Relaxed structures from a DFT study of these cases:
- MoCl5 adsorbed on a full inhibitor layer of CF3COOH (bound by CF3COOH → C2OF3* + O* + ½ H2; 3.9 per nm²) on bare Mo(110)
- the reaction MoCl5 → MoCl4* + Cl* at a full inhibitor layer of CF3COOH (bound by CF3COOH → C2OF3* + O* + ½ H2; 3.9 per nm²) on bare Mo(110)
- the reaction [O]* + MoCl5 → Cl* + [O]MoCl4 at a full inhibitor layer of CF3COOH (bound by CF3COOH → C2OF3* + O* + ½ H2; 3.9 per nm²) on bare Mo(110)
- MoCl5 adsorbed on a full inhibitor layer of CF3COOH (bound by CF3COOH → C2OF3* + O* + ½ H2; 3.9 per nm²), less one molecule per cell, on bare Mo(110)
- the reaction MoCl5 → MoCl4* + Cl* at a full inhibitor layer of CF3COOH (bound by CF3COOH → C2OF3* + O* + ½ H2; 3.9 per nm²), less one molecule per cell, on bare Mo(110)

They can include metastable forms and reference structures, such as a clean host or a free molecule. Learned potentials proposed many of the starting structures, and made any amorphous part.

A slab (C12Cl5F18Mo89O12, net moment 0.2 μB), relaxed in r2SCAN+rVV10 with the first 44 atoms held:
136
Lattice="12.9631 0 0 -6.1003 11.8623 0 0 0 27.5" pbc="T T F"
Mo 6.482 0 6
Mo 9.15 0.539 6
Mo 11.819 1.078 6
Mo 1.525 1.618 6
Mo 4.194 2.157 6
Mo 6.863 2.696 6
Mo 9.532 3.235 6
Mo -0.762 3.774 6
Mo 1.906 4.314 6
Mo 4.575 4.853 6
Mo 7.244 5.392 6
Mo -3.05 5.931 6
Mo -0.381 6.47 6
Mo 2.288 7.01 6
Mo 4.957 7.549 6
Mo 7.625 8.088 6
Mo -2.669 8.627 6
Mo 0 9.166 6
Mo 2.669 9.706 6
Mo 5.338 10.245 6
Mo -4.957 10.784 6
Mo -2.288 11.323 6
Mo 0 0 8.223
Mo 2.669 0.539 8.223
Mo 5.338 1.078 8.223
Mo 8.007 1.618 8.223
Mo 10.676 2.157 8.223
Mo 0.381 2.696 8.223
Mo 3.05 3.235 8.223
Mo 5.719 3.774 8.223
Mo 8.388 4.314 8.223
Mo -1.906 4.853 8.223
Mo 0.763 5.392 8.223
Mo 3.431 5.931 8.223
Mo 6.1 6.47 8.223
Mo 8.769 7.01 8.223
Mo -1.525 7.549 8.223
Mo 1.144 8.088 8.223
Mo 3.813 8.627 8.223
Mo 6.482 9.166 8.223
Mo -3.813 9.706 8.223
Mo -1.144 10.245 8.223
Mo 1.525 10.784 8.223
Mo 4.194 11.323 8.223
Mo 6.487 0.004 10.405
Mo 4.174 2.121 10.383
Mo 9.534 3.259 10.428
Mo -0.383 6.443 10.427
Mo 0.002 9.182 10.445
Mo 2.667 9.701 10.444
Mo -4.95 10.75 10.415
Mo 9.149 0.563 10.46
Mo 11.833 1.104 10.466
Mo 1.521 1.601 10.469
Mo 6.855 2.703 10.462
Mo -0.747 3.769 10.467
Mo 1.897 4.321 10.468
Mo 4.568 4.854 10.519
Mo 7.249 5.386 10.466
Mo 9.912 5.925 10.465
Mo 2.317 7.04 10.499
Mo 4.962 7.537 10.493
Mo 7.612 8.104 10.468
Mo -2.648 8.589 10.452
Mo 5.336 10.245 10.502
Mo -2.29 11.3 10.473
Mo 5.265 1.12 12.649
Mo 7.905 1.631 12.597
Mo 10.564 2.194 12.637
Mo 5.735 3.75 12.562
Mo 0.816 5.401 12.647
Mo 8.763 6.975 12.584
Mo 1.061 8.009 12.609
Mo -1.1 10.253 12.573
Mo 1.545 10.821 12.642
Mo 4.196 11.388 12.574
Mo 2.581 0.535 12.65
Mo 0.264 2.677 12.699
Mo 3.044 3.187 12.651
Mo 8.407 4.313 12.722
Mo -1.921 4.826 12.693
Mo 3.432 5.911 12.732
Mo 6.149 6.533 12.726
Mo -1.481 7.626 12.667
Mo 6.471 9.09 12.667
Mo -3.791 9.694 12.679
Mo 3.708 8.818 12.841
Mo -6.002 11.841 12.75
O -0.328 4.28 13.828
O 6.781 4.84 13.789
O -2.169 9.095 13.827
O 3.756 1.659 13.865
O 3.102 10.41 13.895
C 6.901 0.5 14.144
O -2.569 6.449 14.065
O 10.733 0.853 14.161
C 12.077 1.28 14.169
C 9.436 5.464 14.212
O 4.773 6.683 14.236
C 5.165 8.042 14.232
O 7.528 10.281 14.182
O -0.093 11.318 14.151
C -4.306 11.104 14.251
C 2.894 4.34 14.368
O 2.115 5.407 14.385
Cl 2.013 8.164 14.745
F 4.904 3.7 15.434
F 8.31 1.776 15.478
C 7.357 0.816 15.558
C -0.622 1.788 15.57
F 0.619 2.303 15.66
C 3.628 4.086 15.692
C 9.134 5.32 15.7
C 5.414 8.513 15.659
F 5.322 9.853 15.726
C -3.723 11.041 15.666
F -2.447 11.444 15.655
F 11.466 2.753 15.907
F 8.292 4.315 15.937
O -0.456 6.787 16.002
F 6.633 8.167 16.102
F -3.762 9.781 16.123
F 8.584 6.452 16.159
F 1.786 11.625 16.171
F 6.354 1.285 16.301
F 3.044 3.101 16.374
F 10.255 5.088 16.389
F 12.214 0.816 16.475
F 3.676 5.165 16.465
F 4.521 7.997 16.508
F -4.389 11.807 16.53
Cl -0.319 9.545 17.285
Mo -0.346 7.257 17.592
Cl 1.857 7.44 18.165
Cl -2.425 7.549 18.484
Cl -0.31 5.198 18.613

A slab (C12ClF18Mo88O11), relaxed in r2SCAN+rVV10 with the first 44 atoms held:
130
Lattice="12.9631 0 0 -6.1003 11.8623 0 0 0 27.5" pbc="T T F"
Mo 6.482 0 6
Mo 9.15 0.539 6
Mo 11.819 1.078 6
Mo 1.525 1.618 6
Mo 4.194 2.157 6
Mo 6.863 2.696 6
Mo 9.532 3.235 6
Mo -0.762 3.774 6
Mo 1.906 4.314 6
Mo 4.575 4.853 6
Mo 7.244 5.392 6
Mo -3.05 5.931 6
Mo -0.381 6.47 6
Mo 2.288 7.01 6
Mo 4.957 7.549 6
Mo 7.625 8.088 6
Mo -2.669 8.627 6
Mo 0 9.166 6
Mo 2.669 9.706 6
Mo 5.338 10.245 6
Mo -4.957 10.784 6
Mo -2.288 11.323 6
Mo 0 0 8.223
Mo 2.669 0.539 8.223
Mo 5.338 1.078 8.223
Mo 8.007 1.618 8.223
Mo 10.676 2.157 8.223
Mo 0.381 2.696 8.223
Mo 3.05 3.235 8.223
Mo 5.719 3.774 8.223
Mo 8.388 4.314 8.223
Mo -1.906 4.853 8.223
Mo 0.763 5.392 8.223
Mo 3.431 5.931 8.223
Mo 6.1 6.47 8.223
Mo 8.769 7.01 8.223
Mo -1.525 7.549 8.223
Mo 1.144 8.088 8.223
Mo 3.813 8.627 8.223
Mo 6.482 9.166 8.223
Mo -3.813 9.706 8.223
Mo -1.144 10.245 8.223
Mo 1.525 10.784 8.223
Mo 4.194 11.323 8.223
Mo 6.487 0.007 10.405
Mo 4.175 2.124 10.383
Mo 9.534 3.259 10.43
Mo -0.381 6.444 10.424
Mo -2.649 8.591 10.447
Mo 0.004 9.185 10.442
Mo 2.664 9.701 10.443
Mo -4.952 10.749 10.417
Mo 9.148 0.561 10.463
Mo 11.831 1.102 10.468
Mo 1.521 1.601 10.469
Mo 6.857 2.705 10.466
Mo -0.746 3.766 10.463
Mo 1.899 4.321 10.467
Mo 4.572 4.854 10.519
Mo 7.251 5.386 10.471
Mo 9.911 5.925 10.463
Mo 2.317 7.04 10.492
Mo 4.961 7.536 10.492
Mo 7.61 8.102 10.472
Mo 5.332 10.243 10.504
Mo -2.291 11.303 10.471
Mo 2.58 0.539 12.649
Mo 7.909 1.635 12.598
Mo 10.564 2.189 12.641
Mo 5.743 3.756 12.57
Mo 0.822 5.401 12.634
Mo 8.766 6.975 12.585
Mo -1.485 7.632 12.648
Mo 1.059 8.013 12.614
Mo -1.104 10.256 12.562
Mo 1.547 10.82 12.648
Mo 4.192 11.382 12.581
Mo 5.267 1.124 12.651
Mo 0.264 2.678 12.697
Mo 3.046 3.187 12.651
Mo 8.415 4.321 12.737
Mo -1.915 4.826 12.683
Mo 3.434 5.918 12.724
Mo 6.149 6.533 12.735
Mo 6.464 9.09 12.671
Mo -3.796 9.694 12.677
Mo 3.702 8.813 12.833
Mo -6.003 11.843 12.751
O -0.321 4.287 13.824
O 6.794 4.845 13.806
O -2.168 9.099 13.82
O 3.755 1.659 13.869
O 3.1 10.39 13.906
C 6.906 0.503 14.148
O -2.525 6.458 14.063
O -0.11 11.333 14.132
O 10.736 0.847 14.164
C 12.078 1.282 14.173
C 9.481 5.472 14.22
O 4.759 6.693 14.238
C 5.151 8.052 14.236
O 7.528 10.282 14.18
C -4.302 11.103 14.249
C 2.898 4.354 14.36
O 2.122 5.425 14.374
Cl 1.846 8.189 14.808
F 4.905 3.721 15.437
C 7.317 0.784 15.584
F 8.343 1.658 15.576
C -0.629 1.795 15.572
F 0.606 2.318 15.67
C 3.626 4.101 15.687
C 9.214 5.322 15.712
C 5.382 8.52 15.666
F 5.336 9.862 15.729
C -3.725 11.041 15.664
F -2.437 11.406 15.657
F 11.449 2.756 15.905
F 8.488 4.23 15.962
F 6.578 8.13 16.138
F -3.8 9.788 16.139
F 8.541 6.391 16.165
F 1.612 11.543 16.217
F 6.311 1.328 16.276
F 3.043 3.111 16.365
F -2.606 5.236 16.399
F 12.209 0.825 16.482
F 3.666 5.178 16.465
F 4.452 8.038 16.496
F -4.371 11.837 16.518

A slab (C10Cl5F15Mo89O10, net moment 2.3 μB), relaxed in r2SCAN+rVV10 with the first 44 atoms held:
129
Lattice="12.9631 0 0 -6.1003 11.8623 0 0 0 27.5" pbc="T T F"
Mo 6.482 0 6
Mo 9.15 0.539 6
Mo 11.819 1.078 6
Mo 1.525 1.618 6
Mo 4.194 2.157 6
Mo 6.863 2.696 6
Mo 9.532 3.235 6
Mo -0.762 3.774 6
Mo 1.906 4.314 6
Mo 4.575 4.853 6
Mo 7.244 5.392 6
Mo -3.05 5.931 6
Mo -0.381 6.47 6
Mo 2.288 7.01 6
Mo 4.957 7.549 6
Mo 7.625 8.088 6
Mo -2.669 8.627 6
Mo 0 9.166 6
Mo 2.669 9.706 6
Mo 5.338 10.245 6
Mo -4.957 10.784 6
Mo -2.288 11.323 6
Mo 0 0 8.223
Mo 2.669 0.539 8.223
Mo 5.338 1.078 8.223
Mo 8.007 1.618 8.223
Mo 10.676 2.157 8.223
Mo 0.381 2.696 8.223
Mo 3.05 3.235 8.223
Mo 5.719 3.774 8.223
Mo 8.388 4.314 8.223
Mo -1.906 4.853 8.223
Mo 0.763 5.392 8.223
Mo 3.431 5.931 8.223
Mo 6.1 6.47 8.223
Mo 8.769 7.01 8.223
Mo -1.525 7.549 8.223
Mo 1.144 8.088 8.223
Mo 3.813 8.627 8.223
Mo 6.482 9.166 8.223
Mo -3.813 9.706 8.223
Mo -1.144 10.245 8.223
Mo 1.525 10.784 8.223
Mo 4.194 11.323 8.223
Mo 11.803 1.095 10.449
Mo 9.521 3.257 10.425
Mo -0.746 3.768 10.437
Mo 4.967 7.538 10.431
Mo 7.627 8.113 10.434
Mo -2.663 8.631 10.418
Mo 2.687 9.687 10.35
Mo 9.146 0.55 10.471
Mo 1.501 1.592 10.463
Mo 4.167 2.155 10.461
Mo 6.866 2.699 10.5
Mo 1.881 4.299 10.463
Mo 4.586 4.87 10.461
Mo 7.239 5.378 10.48
Mo 9.9 5.937 10.494
Mo -0.42 6.44 10.47
Mo 2.3 7.004 10.467
Mo 0.02 9.162 10.465
Mo 5.36 10.274 10.478
Mo -4.945 10.784 10.474
Mo -2.256 11.338 10.489
Mo 0.391 11.856 10.475
Mo 3.049 3.294 12.52
Mo 1.142 8.04 12.526
Mo 7.994 1.599 12.602
Mo 10.628 2.151 12.622
Mo 8.816 7.024 12.604
Mo 3.868 8.683 12.592
Mo -3.827 9.731 12.595
Mo 1.721 10.693 12.631
Mo 4.244 11.292 12.566
Mo 2.63 0.485 12.727
Mo 5.692 3.749 12.719
Mo 8.381 4.353 12.705
Mo -1.928 4.65 12.717
Mo 0.787 5.426 12.717
Mo 3.389 5.894 12.716
Mo 6.142 6.53 12.652
Mo -1.538 7.676 12.675
Mo 6.53 9.061 12.698
Mo -1.205 10.234 12.71
Mo 0.054 0.048 12.829
Mo 5.382 1.213 12.79
Mo 0.277 2.706 12.772
O 6.822 5.006 13.796
O -0.048 7.041 13.785
O 2.291 9.104 13.772
O -1.916 11.848 13.83
O -0.353 4.292 13.913
O 4.518 7.183 14.038
C 6.865 0.157 14.095
O 11.011 0.636 14.095
O 0.282 10.719 14.116
C 9.764 5.592 14.169
O -2.827 6.951 14.17
C 5.343 8.27 14.232
O 7.885 9.557 14.22
C 12.113 1.497 14.284
C -4.783 10.925 14.329
Cl 2.126 2.366 14.529
Cl 5.502 2.569 14.988
Cl 2.105 5.858 14.987
F 8.287 1.612 15.208
Mo 3.754 4.155 15.308
C 7.615 0.423 15.381
F 8.716 4.056 15.612
C 9.324 5.261 15.577
F 2.446 11.352 15.635
C 5.282 8.774 15.674
F 5.374 10.12 15.668
C -4.156 10.965 15.74
C -0.915 1.842 15.777
F -3.084 10.133 15.769
F 10.816 2.307 16.061
F 8.462 6.171 16.052
F 2.36 0.293 16.166
F -0.044 2.763 16.173
Cl 5.284 5.494 16.329
F 4.124 8.456 16.257
F -2.597 5.216 16.414
F 6.284 8.306 16.417
F 6.864 0.527 16.469
F 12.245 0.743 16.519
F -5.024 10.503 16.642
Cl 2.941 3.447 17.348

A slab (C10Cl5F15Mo89O10, net moment 2 μB), relaxed in r2SCAN+rVV10 with the first 44 atoms held:
129
Lattice="12.9631 0 0 -6.1003 11.8623 0 0 0 27.5" pbc="T T F"
Mo 6.482 0 6
Mo 9.15 0.539 6
Mo 11.819 1.078 6
Mo 1.525 1.618 6
Mo 4.194 2.157 6
Mo 6.863 2.696 6
Mo 9.532 3.235 6
Mo -0.762 3.774 6
Mo 1.906 4.314 6
Mo 4.575 4.853 6
Mo 7.244 5.392 6
Mo -3.05 5.931 6
Mo -0.381 6.47 6
Mo 2.288 7.01 6
Mo 4.957 7.549 6
Mo 7.625 8.088 6
Mo -2.669 8.627 6
Mo 0 9.166 6
Mo 2.669 9.706 6
Mo 5.338 10.245 6
Mo -4.957 10.784 6
Mo -2.288 11.323 6
Mo 0 0 8.223
Mo 2.669 0.539 8.223
Mo 5.338 1.078 8.223
Mo 8.007 1.618 8.223
Mo 10.676 2.157 8.223
Mo 0.381 2.696 8.223
Mo 3.05 3.235 8.223
Mo 5.719 3.774 8.223
Mo 8.388 4.314 8.223
Mo -1.906 4.853 8.223
Mo 0.763 5.392 8.223
Mo 3.431 5.931 8.223
Mo 6.1 6.47 8.223
Mo 8.769 7.01 8.223
Mo -1.525 7.549 8.223
Mo 1.144 8.088 8.223
Mo 3.813 8.627 8.223
Mo 6.482 9.166 8.223
Mo -3.813 9.706 8.223
Mo -1.144 10.245 8.223
Mo 1.525 10.784 8.223
Mo 4.194 11.323 8.223
Mo 6.494 0.016 10.435
Mo 4.167 2.138 10.427
Mo 9.526 3.273 10.434
Mo -0.728 3.753 10.435
Mo 1.899 4.297 10.441
Mo 4.978 7.567 10.44
Mo -2.658 8.601 10.4
Mo 2.68 9.706 10.403
Mo -4.937 10.752 10.429
Mo 9.154 0.565 10.49
Mo 11.793 1.091 10.459
Mo 1.528 1.597 10.476
Mo 6.857 2.714 10.476
Mo 4.564 4.867 10.491
Mo 7.248 5.392 10.476
Mo -3.052 5.938 10.486
Mo -0.396 6.448 10.487
Mo 2.306 7.019 10.49
Mo 7.623 8.113 10.454
Mo 0.024 9.162 10.478
Mo 5.357 10.285 10.498
Mo -2.258 11.318 10.466
Mo 2.588 0.536 12.627
Mo 7.912 1.661 12.626
Mo 5.738 3.796 12.566
Mo 3.471 5.912 12.607
Mo 8.854 7.022 12.595
Mo 1.172 8.089 12.627
Mo -3.74 9.754 12.604
Mo -1.179 10.177 12.566
Mo 1.61 10.815 12.645
Mo 4.21 11.348 12.634
Mo 5.295 1.155 12.684
Mo 10.54 2.228 12.668
Mo 0.267 2.694 12.678
Mo 3.028 3.225 12.664
Mo 8.378 4.371 12.743
Mo -1.958 4.719 12.721
Mo 0.822 5.403 12.701
Mo 6.158 6.551 12.69
Mo -1.477 7.643 12.71
Mo 3.85 8.725 12.652
Mo 6.523 9.112 12.705
Mo 0.105 0.056 12.775
O 3.737 1.69 13.84
O -0.358 4.244 13.838
O 6.747 4.944 13.823
O 0.066 6.975 13.84
O 2.249 9.273 13.839
O -0.107 11.333 14.011
O 4.517 7.115 14.085
C 6.967 0.47 14.16
O 10.759 0.817 14.175
C 12.081 1.325 14.195
C 9.791 5.653 14.204
O -2.814 7.011 14.216
C 5.354 8.218 14.24
O 7.926 9.686 14.208
C -4.652 11.04 14.259
Cl 2.538 4.766 14.606
C 7.249 0.658 15.635
C -0.629 1.842 15.593
F 8.806 4.042 15.6
C 9.336 5.286 15.596
C -4.004 11.211 15.63
F 0.557 2.475 15.664
C 5.418 8.647 15.702
F -2.845 10.498 15.691
F 8.252 1.534 15.792
F 5.545 9.985 15.776
F 2.396 0.616 15.903
F 11.379 2.707 15.977
F 8.401 6.131 16.055
F 1.505 11.369 16.22
F 6.174 1.132 16.283
F 6.463 8.101 16.334
F 4.308 8.309 16.369
F 12.349 0.849 16.492
F -2.611 5.301 16.465
F -4.786 10.743 16.604
Cl 5.387 4.931 16.674
Cl 2.089 6.398 17.673
Cl 2.798 2.839 18.099
Mo 3.675 4.887 18.121
Cl 4.48 5.304 20.159

A slab (C10Cl5F15Mo89O10, net moment 2.3 μB), relaxed in r2SCAN+rVV10 with the first 44 atoms held:
129
Lattice="12.9631 0 0 -6.1003 11.8623 0 0 0 27.5" pbc="T T F"
Mo 6.482 0 6
Mo 9.15 0.539 6
Mo 11.819 1.078 6
Mo 1.525 1.618 6
Mo 4.194 2.157 6
Mo 6.863 2.696 6
Mo 9.532 3.235 6
Mo -0.762 3.774 6
Mo 1.906 4.314 6
Mo 4.575 4.853 6
Mo 7.244 5.392 6
Mo -3.05 5.931 6
Mo -0.381 6.47 6
Mo 2.288 7.01 6
Mo 4.957 7.549 6
Mo 7.625 8.088 6
Mo -2.669 8.627 6
Mo 0 9.166 6
Mo 2.669 9.706 6
Mo 5.338 10.245 6
Mo -4.957 10.784 6
Mo -2.288 11.323 6
Mo 0 0 8.223
Mo 2.669 0.539 8.223
Mo 5.338 1.078 8.223
Mo 8.007 1.618 8.223
Mo 10.676 2.157 8.223
Mo 0.381 2.696 8.223
Mo 3.05 3.235 8.223
Mo 5.719 3.774 8.223
Mo 8.388 4.314 8.223
Mo -1.906 4.853 8.223
Mo 0.763 5.392 8.223
Mo 3.431 5.931 8.223
Mo 6.1 6.47 8.223
Mo 8.769 7.01 8.223
Mo -1.525 7.549 8.223
Mo 1.144 8.088 8.223
Mo 3.813 8.627 8.223
Mo 6.482 9.166 8.223
Mo -3.813 9.706 8.223
Mo -1.144 10.245 8.223
Mo 1.525 10.784 8.223
Mo 4.194 11.323 8.223
Mo 2.68 9.684 10.343
Mo 11.828 1.097 10.443
Mo 9.526 3.251 10.42
Mo -0.743 3.771 10.437
Mo 4.965 7.531 10.436
Mo 7.609 8.1 10.419
Mo -2.678 8.625 10.42
Mo 9.145 0.547 10.465
Mo 1.521 1.618 10.465
Mo 4.172 2.155 10.469
Mo 6.875 2.7 10.499
Mo 1.889 4.302 10.475
Mo 4.59 4.868 10.464
Mo 7.246 5.384 10.487
Mo 9.901 5.937 10.502
Mo -0.422 6.442 10.469
Mo 2.302 7.006 10.471
Mo 0.014 9.159 10.475
Mo 5.353 10.267 10.467
Mo -4.931 10.809 10.455
Mo -2.259 11.331 10.505
Mo 0.388 11.854 10.476
Mo 1.137 8.038 12.53
Mo 4.202 11.312 12.535
Mo 7.997 1.609 12.602
Mo 10.637 2.169 12.603
Mo 3.07 3.305 12.554
Mo 8.799 7.072 12.647
Mo 3.873 8.698 12.601
Mo -3.879 9.71 12.572
Mo 1.71 10.686 12.619
Mo 0.004 0.031 12.68
Mo 5.71 3.762 12.719
Mo 8.394 4.36 12.71
Mo -1.903 4.626 12.728
Mo 0.803 5.426 12.717
Mo 3.393 5.914 12.731
Mo 6.142 6.532 12.665
Mo -1.551 7.668 12.669
Mo 6.528 9.069 12.68
Mo -1.243 10.266 12.729
Mo 2.629 0.554 12.819
Mo 5.384 1.23 12.788
Mo 0.344 2.663 12.802
O 6.845 5.019 13.807
O -0.057 7.044 13.78
O 2.285 9.092 13.768
O 4.239 0.014 13.86
O -0.32 4.285 13.907
O 11.234 0.495 14.035
O 4.549 7.213 14.048
C 6.901 0.156 14.089
O 7.515 10.452 14.084
O 0.284 10.727 14.103
C 9.784 5.56 14.167
O -2.83 6.928 14.176
C 5.346 8.329 14.244
C 12.054 1.61 14.253
C -4.136 10.947 14.258
Cl 2.137 2.324 14.611
Cl 5.529 2.581 15.001
Cl 2.122 5.872 14.994
F 8.313 1.587 15.244
Mo 3.776 4.166 15.321
C 7.635 0.402 15.388
F 8.812 3.981 15.61
C 9.399 5.196 15.582
F -2.501 9.899 15.643
F 2.457 11.323 15.644
C 5.261 8.819 15.694
F 5.314 10.162 15.723
C -3.611 10.683 15.668
C -0.845 1.768 15.775
F 8.541 6.082 16.107
F -0.309 2.917 16.167
F -0.1 0.764 16.289
F 10.893 1.678 16.311
Cl 5.307 5.514 16.321
F 4.115 8.45 16.27
F -3.269 11.807 16.311
F -2.493 5.144 16.383
F 6.28 8.361 16.427
F -4.52 10.047 16.407
F 6.863 0.493 16.464
Cl 2.937 3.503 17.366

A slab (C10F15Mo88O10), relaxed in r2SCAN+rVV10 with the first 44 atoms held:
123
Lattice="12.9631 0 0 -6.1003 11.8623 0 0 0 25" pbc="T T F"
Mo 6.482 0 6
Mo 9.15 0.539 6
Mo 11.819 1.078 6
Mo 1.525 1.618 6
Mo 4.194 2.157 6
Mo 6.863 2.696 6
Mo 9.532 3.235 6
Mo -0.762 3.774 6
Mo 1.906 4.314 6
Mo 4.575 4.853 6
Mo 7.244 5.392 6
Mo -3.05 5.931 6
Mo -0.381 6.47 6
Mo 2.288 7.01 6
Mo 4.957 7.549 6
Mo 7.625 8.088 6
Mo -2.669 8.627 6
Mo 0 9.166 6
Mo 2.669 9.706 6
Mo 5.338 10.245 6
Mo -4.957 10.784 6
Mo -2.288 11.323 6
Mo 0 0 8.223
Mo 2.669 0.539 8.223
Mo 5.338 1.078 8.223
Mo 8.007 1.618 8.223
Mo 10.676 2.157 8.223
Mo 0.381 2.696 8.223
Mo 3.05 3.235 8.223
Mo 5.719 3.774 8.223
Mo 8.388 4.314 8.223
Mo -1.906 4.853 8.223
Mo 0.763 5.392 8.223
Mo 3.431 5.931 8.223
Mo 6.1 6.47 8.223
Mo 8.769 7.01 8.223
Mo -1.525 7.549 8.223
Mo 1.144 8.088 8.223
Mo 3.813 8.627 8.223
Mo 6.482 9.166 8.223
Mo -3.813 9.706 8.223
Mo -1.144 10.245 8.223
Mo 1.525 10.784 8.223
Mo 4.194 11.323 8.223
Mo 1.501 1.589 10.441
Mo 4.145 2.154 10.417
Mo 9.528 3.259 10.436
Mo -0.733 3.754 10.444
Mo 1.888 4.281 10.433
Mo 4.979 7.546 10.426
Mo 7.612 8.094 10.442
Mo -2.65 8.603 10.432
Mo 2.686 9.707 10.391
Mo -4.936 10.761 10.436
Mo 6.485 0.005 10.492
Mo 9.148 0.561 10.494
Mo 11.812 1.082 10.48
Mo 6.868 2.711 10.472
Mo 4.577 4.874 10.465
Mo 7.254 5.383 10.474
Mo 9.909 5.935 10.498
Mo -0.399 6.432 10.494
Mo 2.306 7.016 10.467
Mo 0.017 9.166 10.492
Mo 5.358 10.271 10.496
Mo -2.274 11.315 10.486
Mo 3.003 3.257 12.525
Mo 7.955 1.616 12.62
Mo 5.636 3.741 12.598
Mo 3.407 5.875 12.562
Mo 8.831 7.019 12.619
Mo 1.158 8.035 12.57
Mo 3.859 8.698 12.629
Mo -3.849 9.696 12.585
Mo 4.2 11.357 12.624
Mo 2.604 0.58 12.702
Mo 5.322 1.22 12.66
Mo 10.615 2.198 12.655
Mo 0.32 2.707 12.711
Mo 8.341 4.358 12.716
Mo -1.976 4.681 12.74
Mo 0.786 5.43 12.693
Mo 6.159 6.496 12.676
Mo -1.497 7.662 12.73
Mo 6.48 9.063 12.675
Mo -1.21 10.223 12.721
Mo 1.718 10.729 12.708
Mo 0.099 0.013 12.756
O 4.168 0.063 13.772
O 6.709 4.884 13.826
O 0.039 6.955 13.839
O 2.286 9.119 13.826
O -0.328 4.258 13.864
O 4.456 7.038 14.029
C 6.745 0.311 14.075
O 7.458 10.274 14.142
O 0.251 10.833 14.135
O 10.731 0.817 14.204
C 12.075 1.249 14.202
C 9.776 5.63 14.218
O -2.819 6.989 14.216
C 5.338 8.104 14.223
C -4.35 11.056 14.219
F 8.107 1.836 15.14
C 7.273 0.761 15.405
C -0.564 1.743 15.592
F 0.666 2.301 15.622
C 9.361 5.302 15.631
F 8.871 4.055 15.709
C 5.414 8.497 15.701
C -3.828 11.076 15.662
F 5.201 9.82 15.835
F -2.786 10.219 15.792
F 2.702 0.426 16.028
F 11.517 2.662 16.016
F 1.905 11.709 16.035
F 8.414 6.143 16.083
F 6.338 1.199 16.244
F 6.624 8.229 16.204
F 4.504 7.859 16.439
F 12.387 0.743 16.483
F -2.561 5.387 16.469
F -4.759 10.683 16.529

A slab (C10F15Mo88O10), relaxed in r2SCAN+rVV10 with the first 44 atoms held:
123
Lattice="12.9631 0 0 -6.1003 11.8623 0 0 0 25" pbc="T T F"
Mo 6.482 0 6
Mo 9.15 0.539 6
Mo 11.819 1.078 6
Mo 1.525 1.618 6
Mo 4.194 2.157 6
Mo 6.863 2.696 6
Mo 9.532 3.235 6
Mo -0.762 3.774 6
Mo 1.906 4.314 6
Mo 4.575 4.853 6
Mo 7.244 5.392 6
Mo -3.05 5.931 6
Mo -0.381 6.47 6
Mo 2.288 7.01 6
Mo 4.957 7.549 6
Mo 7.625 8.088 6
Mo -2.669 8.627 6
Mo 0 9.166 6
Mo 2.669 9.706 6
Mo 5.338 10.245 6
Mo -4.957 10.784 6
Mo -2.288 11.323 6
Mo 0 0 8.223
Mo 2.669 0.539 8.223
Mo 5.338 1.078 8.223
Mo 8.007 1.618 8.223
Mo 10.676 2.157 8.223
Mo 0.381 2.696 8.223
Mo 3.05 3.235 8.223
Mo 5.719 3.774 8.223
Mo 8.388 4.314 8.223
Mo -1.906 4.853 8.223
Mo 0.763 5.392 8.223
Mo 3.431 5.931 8.223
Mo 6.1 6.47 8.223
Mo 8.769 7.01 8.223
Mo -1.525 7.549 8.223
Mo 1.144 8.088 8.223
Mo 3.813 8.627 8.223
Mo 6.482 9.166 8.223
Mo -3.813 9.706 8.223
Mo -1.144 10.245 8.223
Mo 1.525 10.784 8.223
Mo 4.194 11.323 8.223
Mo 6.484 0.023 10.442
Mo 4.163 2.159 10.443
Mo 9.536 3.268 10.436
Mo -0.724 3.747 10.443
Mo 1.896 4.299 10.418
Mo 4.98 7.563 10.439
Mo -2.661 8.588 10.406
Mo 2.673 9.711 10.401
Mo -4.929 10.755 10.421
Mo 9.161 0.566 10.493
Mo 11.823 1.083 10.494
Mo 1.534 1.597 10.465
Mo 6.862 2.71 10.474
Mo 4.567 4.88 10.483
Mo 7.252 5.386 10.478
Mo -3.052 5.935 10.494
Mo -0.388 6.438 10.496
Mo 2.307 7.033 10.482
Mo 7.612 8.103 10.457
Mo 0.015 9.166 10.479
Mo 5.355 10.276 10.503
Mo -2.26 11.312 10.475
Mo 7.915 1.665 12.624
Mo 3.051 3.259 12.626
Mo 5.736 3.795 12.57
Mo 3.417 5.867 12.573
Mo 8.845 7.031 12.617
Mo 1.164 8.092 12.614
Mo -3.78 9.734 12.58
Mo -1.173 10.182 12.566
Mo 1.622 10.805 12.649
Mo 4.185 11.372 12.632
Mo 0.101 0.022 12.738
Mo 2.571 0.584 12.662
Mo 5.306 1.149 12.69
Mo 10.555 2.243 12.685
Mo 0.311 2.724 12.68
Mo 8.371 4.378 12.748
Mo -1.96 4.706 12.738
Mo 0.825 5.44 12.69
Mo 6.15 6.556 12.694
Mo -1.495 7.651 12.724
Mo 3.84 8.739 12.653
Mo 6.497 9.136 12.676
O 3.748 1.797 13.832
O -0.308 4.265 13.849
O 6.727 4.951 13.83
O 0.057 6.955 13.834
O 2.243 9.251 13.848
O 4.482 7.064 14.035
O -0.101 11.333 14.013
O 7.641 10.284 14.128
C 6.988 0.46 14.16
O 10.739 0.832 14.187
C 12.087 1.262 14.176
C 9.8 5.646 14.218
O -2.816 7.004 14.239
C 5.319 8.179 14.22
C -4.195 11.123 14.219
C 7.279 0.637 15.635
C -0.554 1.739 15.573
F 0.717 2.196 15.633
F 8.83 4.003 15.582
C 9.346 5.255 15.603
C -3.619 10.972 15.618
C 5.38 8.562 15.694
F -2.468 11.64 15.739
F 8.306 1.485 15.789
F 5.448 9.899 15.816
F -3.358 9.664 15.856
F -1.37 2.734 15.964
F 8.401 6.077 16.079
F 1.505 11.338 16.216
F 6.219 1.139 16.286
F 6.465 8.045 16.289
F 4.302 8.143 16.363
F 12.277 0.757 16.47
F -2.602 5.261 16.473
F -4.451 11.389 16.57
